Relaxed structures: monolayer ZrS2 on Al(100)

The learned potential PET-MAD placed the sheet on the contact. DFT then relaxed the sheet and the contact's outer planes.

The sheet on a slab of the contact (Al80S22Zr11), relaxed in r2SCAN+rVV10:
113
Lattice="0 6.3707 0 -20.2297 -3.1853 0 0 0 27.502" pbc="T T F"
Al -17.701 -1.991 6.9
Al -8.851 -0.995 6.9
Al -15.172 -0.796 6.9
Al 0 0 6.9
Al -6.322 0.199 6.9
Al -12.643 0.398 6.9
Al -18.965 0.597 6.9
Al -3.793 1.394 6.9
Al -10.115 1.593 6.9
Al -16.437 1.792 6.9
Al -1.264 2.588 6.9
Al -7.586 2.787 6.9
Al -13.908 2.986 6.9
Al -5.057 3.982 6.9
Al -11.379 4.181 6.9
Al -2.529 5.176 6.9
Al -13.276 -1.493 8.928
Al -19.598 -1.294 8.928
Al -4.425 -0.498 8.928
Al -10.747 -0.299 8.928
Al -17.069 -0.099 8.928
Al -1.897 0.697 8.928
Al -8.218 0.896 8.928
Al -14.54 1.095 8.928
Al -5.69 2.09 8.928
Al -12.011 2.29 8.928
Al -18.333 2.489 8.928
Al -3.161 3.285 8.928
Al -9.483 3.484 8.928
Al -15.804 3.683 8.928
Al -0.632 4.479 8.928
Al -6.954 4.678 8.928
Al -17.701 -1.991 10.956
Al -8.851 -0.995 10.956
Al -15.172 -0.796 10.956
Al 0 0 10.956
Al -6.322 0.199 10.956
Al -12.643 0.398 10.956
Al -18.965 0.597 10.956
Al -3.793 1.394 10.956
Al -10.115 1.593 10.956
Al -16.437 1.792 10.956
Al -1.264 2.588 10.956
Al -7.586 2.787 10.956
Al -13.908 2.986 10.956
Al -5.057 3.982 10.956
Al -11.379 4.181 10.956
Al -2.529 5.176 10.956
Al -13.276 -1.493 12.988
Al -19.598 -1.294 12.988
Al -4.425 -0.498 12.988
Al -10.747 -0.299 12.988
Al -17.069 -0.099 12.988
Al -1.897 0.697 12.988
Al -8.218 0.896 12.988
Al -14.54 1.095 12.988
Al -5.69 2.09 12.988
Al -12.011 2.29 12.988
Al -18.333 2.489 12.988
Al -3.161 3.285 12.988
Al -9.483 3.484 12.988
Al -15.804 3.683 12.988
Al -0.632 4.479 12.988
Al -6.954 4.678 12.988
Al -20.189 -3.169 14.934
Al -6.324 0.188 14.92
Al -12.68 0.373 14.944
Al -16.439 1.8 14.938
Al -11.44 4.195 14.939
Al -17.701 -1.973 14.991
Al -15.173 -0.805 14.991
Al -18.944 0.631 15.011
Al -1.206 2.572 14.957
Al -13.919 2.949 15.035
Al -5.067 4.033 15.023
Al -8.866 -1.028 15.119
Al -3.781 1.433 15.111
Al -10.187 1.63 15.092
Al -7.579 2.716 15.06
Al -2.463 5.15 15.107
S -9.066 -1.29 17.627
S -3.586 1.83 17.62
S -10.885 1.875 17.631
S -7.269 1.891 17.622
S -5.424 5.005 17.623
S -1.783 5.039 17.64
S -20.182 -1.338 17.679
S -16.44 -1.315 17.652
S -12.754 -1.305 17.679
S -18.315 1.823 17.668
S -14.598 1.907 17.665
Zr -18.314 -2.397 19.144
Zr -5.438 0.778 19.128
Zr -20.152 0.774 19.176
Zr -16.455 0.812 19.166
Zr -12.755 0.819 19.156
Zr -9.067 0.837 19.176
Zr -1.76 0.784 19.185
Zr -14.598 4.009 19.184
Zr -10.92 4.018 19.165
Zr -7.234 3.99 19.17
Zr -3.612 3.974 19.17
S -18.294 -0.271 20.581
S -7.249 -0.262 20.587
S -3.614 -0.282 20.581
S -14.596 -0.228 20.588
S -10.917 -0.242 20.584
S -20.135 2.912 20.587
S -16.46 2.938 20.58
S -12.745 2.942 20.587
S -9.091 2.945 20.591
S -5.425 2.885 20.584
S -1.769 2.911 20.594

The sheet on a slab of the contact (Al96S22Zr11), relaxed in r2SCAN+rVV10:
129
Lattice="0 6.3707 0 -20.2297 -3.1853 0 0 0 29.5293" pbc="T T F"
Al -13.276 -1.493 6.963
Al -19.598 -1.294 6.963
Al -4.425 -0.498 6.963
Al -10.747 -0.299 6.963
Al -17.069 -0.099 6.963
Al -1.897 0.697 6.963
Al -8.218 0.896 6.963
Al -14.54 1.095 6.963
Al -5.69 2.09 6.963
Al -12.011 2.29 6.963
Al -18.333 2.489 6.963
Al -3.161 3.285 6.963
Al -9.483 3.484 6.963
Al -15.804 3.683 6.963
Al -0.632 4.479 6.963
Al -6.954 4.678 6.963
Al -17.701 -1.991 8.982
Al -8.851 -0.995 8.982
Al -15.172 -0.796 8.982
Al 0 0 8.982
Al -6.322 0.199 8.982
Al -12.643 0.398 8.982
Al -18.965 0.597 8.982
Al -3.793 1.394 8.982
Al -10.115 1.593 8.982
Al -16.437 1.792 8.982
Al -1.264 2.588 8.982
Al -7.586 2.787 8.982
Al -13.908 2.986 8.982
Al -5.057 3.982 8.982
Al -11.379 4.181 8.982
Al -2.529 5.176 8.982
Al -13.276 -1.493 10.986
Al -19.598 -1.294 10.986
Al -4.425 -0.498 10.986
Al -10.747 -0.299 10.986
Al -17.069 -0.099 10.986
Al -1.897 0.697 10.986
Al -8.218 0.896 10.986
Al -14.54 1.095 10.986
Al -5.69 2.09 10.986
Al -12.011 2.29 10.986
Al -18.333 2.489 10.986
Al -3.161 3.285 10.986
Al -9.483 3.484 10.986
Al -15.804 3.683 10.986
Al -0.632 4.479 10.986
Al -6.954 4.678 10.986
Al -17.701 -1.991 12.99
Al -8.851 -0.995 12.99
Al -15.172 -0.796 12.99
Al 0 0 12.99
Al -6.322 0.199 12.99
Al -12.643 0.398 12.99
Al -18.965 0.597 12.99
Al -3.793 1.394 12.99
Al -10.115 1.593 12.99
Al -16.437 1.792 12.99
Al -1.264 2.588 12.99
Al -7.586 2.787 12.99
Al -13.908 2.986 12.99
Al -5.057 3.982 12.99
Al -11.379 4.181 12.99
Al -2.529 5.176 12.99
Al -13.276 -1.493 14.999
Al -19.598 -1.294 14.999
Al -4.425 -0.498 14.999
Al -10.747 -0.299 14.999
Al -17.069 -0.099 14.999
Al -1.897 0.697 14.999
Al -8.218 0.896 14.999
Al -14.54 1.095 14.999
Al -5.69 2.09 14.999
Al -12.011 2.29 14.999
Al -18.333 2.489 14.999
Al -3.161 3.285 14.999
Al -9.483 3.484 14.999
Al -15.804 3.683 14.999
Al -0.632 4.479 14.999
Al -6.954 4.678 14.999
Al -20.187 -3.169 16.93
Al -6.32 0.193 16.92
Al -12.68 0.368 16.945
Al -16.44 1.801 16.935
Al -11.44 4.193 16.946
Al -17.701 -1.974 16.988
Al -15.18 -0.808 17.002
Al -18.938 0.629 17.018
Al -1.204 2.575 16.958
Al -13.925 2.941 17.049
Al -5.065 4.033 17.032
Al -8.875 -1.026 17.126
Al -3.782 1.43 17.116
Al -10.192 1.625 17.106
Al -7.582 2.72 17.063
Al -2.466 5.156 17.111
S -20.177 -1.344 19.645
S -16.419 -1.32 19.611
S -9.056 -1.294 19.633
S -18.305 1.81 19.626
S -3.58 1.827 19.617
S -14.571 1.906 19.635
S -10.872 1.87 19.63
S -7.259 1.886 19.622
S -5.415 4.998 19.62
S -1.778 5.038 19.623
S -12.732 -1.309 19.662
Zr -18.297 -2.402 21.1
Zr -20.137 0.769 21.149
Zr -16.44 0.807 21.129
Zr -12.742 0.814 21.149
Zr -5.429 0.773 21.129
Zr -9.061 0.831 21.181
Zr -1.75 0.779 21.173
Zr -14.583 4.003 21.162
Zr -10.91 4.014 21.164
Zr -7.23 3.982 21.173
Zr -3.603 3.967 21.165
S -18.279 -0.28 22.544
S -16.454 2.932 22.544
S -7.237 -0.265 22.588
S -3.597 -0.287 22.576
S -14.594 -0.232 22.564
S -10.913 -0.246 22.587
S -20.113 2.909 22.557
S -12.743 2.939 22.578
S -9.081 2.94 22.596
S -5.413 2.882 22.584
S -1.746 2.909 22.577
